Relaxed surfaces of Mn2Co3Ga (Cmmm)

Miller indices refer to the conventional cell with roughly a = 4.0 Å, b = 12.1 Å, c = 5.7 Å. A slab's termination, or an adsorbate's site, needn't be the most stable one. Unless it was free, the lattice is the bulk crystal's, which may come from another functional.

A (010) slab (12 Co, 4 Ga and 8 Mn atoms), relaxed in r2SCAN:
24
Lattice="4.0212 0 0 0 5.8138 0 0 0 24.447" pbc="T T F"
Mn 2.011 0 7.227
Co 0 1.481 7.184
Ga 2.011 2.907 7.241
Co 0 4.333 7.184
Mn 0 0 9.181
Co 2.011 1.424 9.209
Mn 0 2.907 9.195
Co 2.011 4.389 9.209
Ga 2.011 2.907 11.126
Mn 2.011 0 11.167
Co 0 1.439 11.254
Co 0 4.375 11.254
Co 2.011 1.439 13.193
Co 2.011 4.375 13.193
Mn 0 0 13.28
Ga 0 2.907 13.321
Co 0 1.425 15.238
Co 0 4.389 15.238
Mn 2.011 0 15.267
Mn 2.011 2.907 15.252
Mn 0 0 17.22
Ga 0 2.907 17.206
Co 2.011 1.481 17.263
Co 2.011 4.333 17.263

A (100) slab (36 Co, 12 Ga and 24 Mn atoms), relaxed in r2SCAN:
72
Lattice="5.8138 0 0 0 12.1154 0 0 0 24.333" pbc="T T F"
Co 1.481 0 7.099
Co 4.333 0 7.099
Mn 0 1.958 7.112
Ga 2.907 1.969 7.054
Mn 0 6.058 7.128
Ga 2.907 10.146 7.054
Mn 0 10.158 7.112
Co 1.466 3.971 7.205
Co 4.348 3.971 7.205
Mn 2.907 6.058 7.156
Co 1.466 8.144 7.205
Co 4.348 8.144 7.205
Mn 0 0 9.087
Mn 2.907 0 9.109
Co 1.437 2.048 9.102
Co 4.377 2.048 9.102
Co 1.437 10.067 9.102
Co 4.377 10.067 9.102
Mn 0 4.103 9.175
Ga 2.907 4.104 9.222
Co 1.427 6.058 9.153
Co 4.387 6.058 9.153
Mn 0 8.012 9.175
Ga 2.907 8.012 9.222
Co 1.42 0 11.129
Co 4.393 0 11.129
Ga 2.907 1.93 11.123
Mn 0 1.964 11.131
Mn 0 10.152 11.131
Ga 2.907 10.185 11.123
Co 1.437 4.002 11.193
Co 4.376 4.002 11.193
Mn 0 6.058 11.188
Mn 2.907 6.058 11.19
Co 1.437 8.113 11.193
Co 4.376 8.113 11.193
Mn 0 0 13.145
Mn 2.907 0 13.143
Co 1.437 2.055 13.14
Co 4.376 2.055 13.14
Co 1.437 10.06 13.14
Co 4.376 10.06 13.14
Mn 0 4.094 13.202
Ga 2.907 4.128 13.21
Co 1.42 6.058 13.204
Co 4.393 6.058 13.204
Mn 0 8.021 13.202
Ga 2.907 7.988 13.21
Ga 2.907 1.954 15.111
Ga 2.907 10.161 15.111
Co 1.427 0 15.18
Co 4.387 0 15.18
Mn 0 1.954 15.158
Co 1.437 4.01 15.231
Co 4.377 4.01 15.231
Mn 0 6.058 15.246
Mn 2.907 6.058 15.224
Co 1.437 8.106 15.231
Co 4.377 8.106 15.231
Mn 0 10.161 15.158
Co 1.466 2.087 17.128
Co 4.348 2.087 17.128
Co 1.466 10.029 17.128
Co 4.348 10.029 17.128
Mn 0 0 17.205
Mn 2.907 0 17.177
Mn 0 4.1 17.221
Co 1.481 6.058 17.234
Co 4.333 6.058 17.234
Mn 0 8.015 17.221
Ga 2.907 4.088 17.279
Ga 2.907 8.027 17.279

A (001) slab (24 Co, 8 Ga and 16 Mn atoms), relaxed in r2SCAN with the first 24 atoms held:
48
Lattice="4.0212 0 0 0 12.1154 0 0 0 24.4439" pbc="T T F"
Mn 0 0 10.047
Mn 2.011 1.972 10.047
Mn 0 4.086 10.047
Mn 2.011 6.058 10.047
Mn 0 8.029 10.047
Mn 2.011 10.144 10.047
Co 2.011 0 11.466
Co 0 2.055 11.49
Co 2.011 4.003 11.49
Co 0 6.058 11.466
Co 2.011 8.112 11.49
Co 0 10.061 11.49
Mn 0 0 12.954
Ga 2.011 1.933 12.954
Ga 0 4.125 12.954
Mn 2.011 6.058 12.954
Ga 0 7.991 12.954
Ga 2.011 10.182 12.954
Co 2.011 0 14.441
Co 0 2.055 14.417
Co 2.011 4.003 14.417
Co 0 6.058 14.441
Co 2.011 8.112 14.417
Co 0 10.061 14.417
Mn 0 0 7.12
Mn 2.011 6.058 7.12
Ga 2.011 1.962 7.22
Ga 0 4.095 7.22
Ga 0 8.02 7.22
Ga 2.011 10.153 7.22
Co 2.011 0 8.566
Co 0 2.05 8.558
Co 2.011 4.008 8.558
Co 0 6.058 8.566
Co 2.011 8.108 8.558
Co 0 10.065 8.558
Mn 0 0 15.787
Mn 2.011 6.058 15.787
Mn 2.011 2.014 15.928
Mn 0 4.043 15.928
Mn 0 8.072 15.928
Mn 2.011 10.101 15.928
Co 2.011 0 17.304
Co 0 6.058 17.304
Co 0 1.692 17.468
Co 2.011 4.365 17.468
Co 2.011 7.75 17.468
Co 0 10.423 17.468

A (110) slab (36 Co, 12 Ga and 24 Mn atoms), relaxed in r2SCAN:
72
Lattice="5.8138 0 0 0 12.7653 0 0 0 25.7294" pbc="T T F"
Co 1.356 11.785 7.215
Co 4.458 11.785 7.215
Mn 0 1.115 7.704
Ga 2.907 1.05 7.662
Mn 0 7.604 7.701
Ga 2.907 7.775 7.851
Co 1.367 9.674 8.339
Co 4.447 9.674 8.339
Co 1.505 3.037 8.369
Co 4.309 3.037 8.369
Mn 0 5.077 8.944
Mn 2.907 5.133 8.935
Mn 2.907 11.487 9.125
Mn 0 11.517 9.159
Co 1.432 7.069 9.631
Co 4.382 7.069 9.631
Co 1.445 0.665 9.677
Co 4.369 0.665 9.677
Mn 0 2.628 10.292
Ga 2.907 2.62 10.353
Mn 0 8.992 10.355
Ga 2.907 9.012 10.375
Co 1.433 4.498 10.872
Co 4.381 4.498 10.872
Co 1.429 10.845 11.019
Co 4.384 10.845 11.019
Mn 0 6.34 11.537
Ga 2.907 6.335 11.54
Mn 0 12.729 11.602
Ga 2.907 12.706 11.591
Co 1.434 1.91 12.196
Co 4.38 1.91 12.196
Co 1.435 8.27 12.24
Co 4.379 8.27 12.24
Mn 0 3.866 12.807
Mn 2.907 3.871 12.811
Mn 0 10.215 12.923
Mn 2.907 10.21 12.919
Co 1.435 5.812 13.49
Co 4.379 5.812 13.49
Co 1.434 12.171 13.534
Co 4.38 12.171 13.534
Mn 0 1.352 14.128
Ga 2.907 1.376 14.139
Mn 0 7.742 14.193
Ga 2.907 7.746 14.19
Co 1.429 3.236 14.711
Co 4.384 3.236 14.711
Co 1.433 9.583 14.858
Co 4.381 9.583 14.858
Mn 0 5.089 15.374
Ga 2.907 5.069 15.355
Mn 0 11.453 15.438
Ga 2.907 11.461 15.377
Co 1.445 0.651 16.053
Co 4.369 0.651 16.053
Co 1.432 7.012 16.099
Co 4.381 7.012 16.099
Mn 0 2.564 16.571
Mn 2.907 2.595 16.605
Mn 2.907 8.948 16.795
Mn 0 9.004 16.786
Co 1.367 4.408 17.391
Co 4.447 4.408 17.391
Co 1.505 11.044 17.361
Co 4.309 11.044 17.361
Ga 2.907 6.306 17.879
Mn 0 0.201 18.026
Mn 0 6.478 18.029
Ga 2.907 0.266 18.068
Co 1.356 2.296 18.515
Co 4.458 2.296 18.515
